Relaxed point defects in Zn2Be2SeS3 (P21)

Each is one defect in a periodic cell, named by the atoms that it adds and removes. Nearby atoms may have rearranged, and its site needn't be the most stable one. Unless it was free, the lattice is the bulk crystal's, which may come from another functional.

Li in place of one Be atom (Be15LiS24Se8Zn16, charge +1), relaxed in r2SCAN+rVV10:
64
Lattice="-7.3095 -6.0267 6.2783 7.3095 -6.0267 -6.2783 7.3602 -6.0267 6.2785" pbc="T T T"
S 4.5 -6.911 -3.629
Zn 6.417 -6.065 -2.657
S 2.927 -6.784 -0.808
Zn 2.862 -9.044 -0.657
Zn 2.834 -3.088 -0.681
Zn 10.107 -9.026 -0.619
Be 6.312 -9.164 -0.526
Se 6.611 -6.968 -0.433
Se 0.552 -4.062 0.288
Se 8.144 -9.969 0.405
Be 1.03 -12.159 0.534
Se 0.863 -9.907 0.462
Zn 4.622 -6.05 0.53
Be 8.326 -12.174 0.553
Zn 11.877 -12.018 0.576
S 4.652 -9.767 0.61
Zn 4.493 -12.08 0.651
Li 1.641 -6.309 0.892
S 1.082 -12.817 2.537
S 8.407 -12.744 2.575
Be -2.742 -9.05 2.635
Be 4.516 -9.038 2.583
Zn 8.24 -9.018 2.614
Be -2.79 -3.006 2.614
S -2.872 -6.923 2.696
S 4.405 -6.904 2.692
Zn 0.843 -3.084 2.722
S 4.511 -12.951 2.811
Zn 0.881 -9.061 2.767
S 1.005 -6.798 2.919
S 10.205 -9.943 3.482
Zn 6.411 -6.044 3.509
S 2.843 -3.923 3.53
Be 10.18 -12.088 3.561
Zn 6.469 -11.939 3.596
S 2.872 -9.965 3.552
S 6.23 -9.629 3.645
Be 2.79 -12.092 3.66
S -1.099 -9.779 3.744
Be 2.74 -6.071 3.744
Zn -0.99 -6.041 3.727
S -1.116 -3.724 3.723
Be 6.357 -15.699 5.723
S 2.769 -12.737 5.676
Zn 2.738 -9.001 5.656
Be 6.179 -9.025 5.651
S -4.653 -6.792 5.665
S 2.713 -6.693 5.732
Be -1.037 -9.159 5.761
Se 6.553 -6.866 5.793
Se -0.842 -6.964 5.943
Se 6.867 -12.251 6.022
Se 0.798 -9.959 6.701
Be 1.092 -12.158 6.803
S 4.697 -15.694 6.867
Zn 4.573 -11.928 6.893
S -2.701 -9.756 6.918
S 4.597 -9.626 6.873
S 1.106 -12.74 8.82
Be -2.77 -9.056 8.928
Zn 0.975 -9.028 8.919
S 2.9 -9.972 9.801
Be 2.797 -12.1 9.914
S -1.023 -9.715 9.976

Li in place of one Be atom (Be39LiS60Se20Zn40, charge -1), relaxed in r2SCAN+rVV10:
160
Lattice="14.6697 0 0.0003 -7.3095 -12.0534 6.2783 7.2842 -6.0267 -12.5566" pbc="T T T"
Be 8.292 -6.132 -12.025
Be 15.622 -6.128 -12.015
Zn 11.798 -6.024 -11.969
Zn 19.144 -6.015 -11.964
S 8.356 -6.707 -9.994
S 15.69 -6.718 -9.991
Be 11.866 -9.051 -9.915
Be 19.201 -9.06 -9.914
Zn 8.213 -9.024 -9.877
Zn 15.556 -9.038 -9.88
S 11.749 -6.916 -9.828
S 19.09 -6.922 -9.831
Zn 6.385 -12.049 -8.956
Zn 13.7 -12.044 -8.984
S 10.175 -9.933 -8.995
S 17.512 -9.936 -8.99
Be 10.055 -12.073 -8.919
Be 17.391 -12.077 -8.91
Zn 6.382 -6.017 -8.94
Be 10.06 -6.02 -8.907
Zn 13.717 -6.027 -8.936
Be 17.395 -6.046 -8.909
S 6.24 -9.726 -8.836
S 13.574 -9.722 -8.84
Zn 2.787 -15.05 -6.852
Zn 10.123 -15.057 -6.855
S 2.628 -12.743 -6.905
S 9.973 -12.742 -6.904
Zn 10.12 -9.033 -6.854
S 9.974 -6.718 -6.894
S 17.307 -6.717 -6.897
Be 6.302 -15.169 -6.81
Be 13.64 -15.175 -6.813
Se 13.784 -12.962 -6.764
Be 6.292 -9.154 -6.8
Be 13.644 -9.154 -6.802
Zn 2.784 -9.044 -6.841
Se 6.488 -12.957 -6.729
Se 6.485 -6.941 -6.71
Se 13.819 -6.941 -6.704
Se 0.799 -15.985 -5.859
Se 8.133 -15.968 -5.841
Be 8.311 -12.165 -5.754
Be 15.599 -12.183 -5.772
Se 15.458 -9.951 -5.845
Se 8.13 -9.947 -5.842
Be 15.647 -6.118 -5.754
Se 8.128 -3.932 -5.837
Se 15.475 -3.906 -5.849
S 4.648 -15.778 -5.674
S 11.983 -15.754 -5.652
Zn 4.49 -12.059 -5.673
Zn 11.833 -12.052 -5.689
S 11.979 -9.732 -5.652
Be 8.311 -6.135 -5.747
Zn 4.499 -5.999 -5.711
Zn 11.833 -6.019 -5.69
S 4.642 -3.687 -5.658
S 4.644 -9.731 -5.65
S 11.994 -3.715 -5.641
S 0.916 -12.789 -3.816
Be 4.604 -15.091 -3.66
S 8.39 -12.739 -3.724
S 1.034 -6.679 -3.732
S 8.382 -6.717 -3.719
Zn 0.901 -15.054 -3.618
Zn 8.234 -15.052 -3.599
Be 11.898 -15.084 -3.632
S 4.568 -13.026 -3.619
S 11.764 -12.949 -3.555
Be 11.903 -9.062 -3.631
Zn 0.918 -9.012 -3.606
Be 4.551 -8.996 -3.636
Zn 8.228 -9.042 -3.594
S 4.466 -6.86 -3.573
S 11.781 -6.921 -3.555
Be 4.563 -3.022 -3.639
Zn 8.244 -3.001 -3.611
Be 11.901 -3.031 -3.631
Zn 15.573 -3.004 -3.609
S 10.199 -15.962 -2.718
S 2.872 -15.948 -2.715
Zn -0.924 -12.053 -2.693
Zn 6.4 -12.056 -2.685
S 10.202 -9.935 -2.719
S 2.881 -9.767 -2.732
Zn 6.42 -6.002 -2.671
Zn 13.742 -6.017 -2.67
S 2.867 -3.89 -2.719
S 10.202 -3.907 -2.714
Li 2.739 -12.059 -2.621
Be 10.083 -12.075 -2.644
S 6.263 -9.722 -2.555
S 13.606 -9.723 -2.554
Be 2.752 -6.031 -2.646
Be 10.087 -6.046 -2.639
S -1.073 -15.763 -2.548
S 6.286 -15.777 -2.543
S 6.27 -3.686 -2.548
S 13.606 -3.697 -2.544
Zn 2.818 -15.052 -0.564
Zn 10.149 -15.045 -0.588
S 9.996 -12.733 -0.622
Zn 2.821 -9.014 -0.596
Zn 10.154 -9.039 -0.582
S 2.663 -6.686 -0.623
S 10.002 -6.72 -0.625
Zn 2.812 -3.007 -0.582
Zn 10.148 -3.003 -0.58
S 2.661 -0.696 -0.621
S 9.998 -0.687 -0.599
Be -1.001 -15.164 -0.525
Be 6.33 -15.163 -0.523
S 2.655 -12.793 -0.45
Be -0.993 -9.154 -0.525
Be 6.324 -9.151 -0.529
Be 6.331 -3.115 -0.52
Be 13.663 -3.116 -0.519
Se -0.813 -12.954 -0.433
Se 6.504 -12.95 -0.425
Se -0.819 -6.931 -0.432
Se 6.509 -6.929 -0.434
Se 6.508 -0.908 -0.408
Se 13.848 -0.908 -0.415
Se 0.836 -9.95 0.433
Se 8.16 -9.944 0.433
Se 0.821 -3.91 0.44
Se 8.161 -3.921 0.434
Be 8.331 -12.162 0.527
Be 1.01 -6.122 0.524
Be 8.341 -6.136 0.521
Be 1.016 -12.181 0.589
Zn -2.801 -12.052 0.575
Zn 4.509 -12.053 0.618
S -2.661 -9.731 0.624
S 4.672 -9.728 0.627
Zn 4.516 -6.012 0.573
Zn 11.858 -6.024 0.581
S 4.67 -3.697 0.627
S 12.002 -3.706 0.626
S 1.069 -6.709 2.546
S 8.403 -6.713 2.545
S 1.046 -12.738 2.62
S 8.399 -12.736 2.561
Be -2.751 -9.059 2.638
Be 4.585 -9.061 2.631
S -2.869 -12.938 2.724
Zn 0.931 -9.035 2.659
Zn 8.265 -9.034 2.671
S -2.869 -6.919 2.715
S 4.455 -6.919 2.7
S 4.479 -12.952 2.766
Be -4.564 -12.07 3.642
Zn -0.92 -12.043 3.636
Zn 6.434 -12.047 3.625
S -4.444 -9.932 3.562
S 2.892 -9.932 3.567
Be 2.776 -12.074 3.662
S -1.044 -9.725 3.721
S 6.291 -9.73 3.717
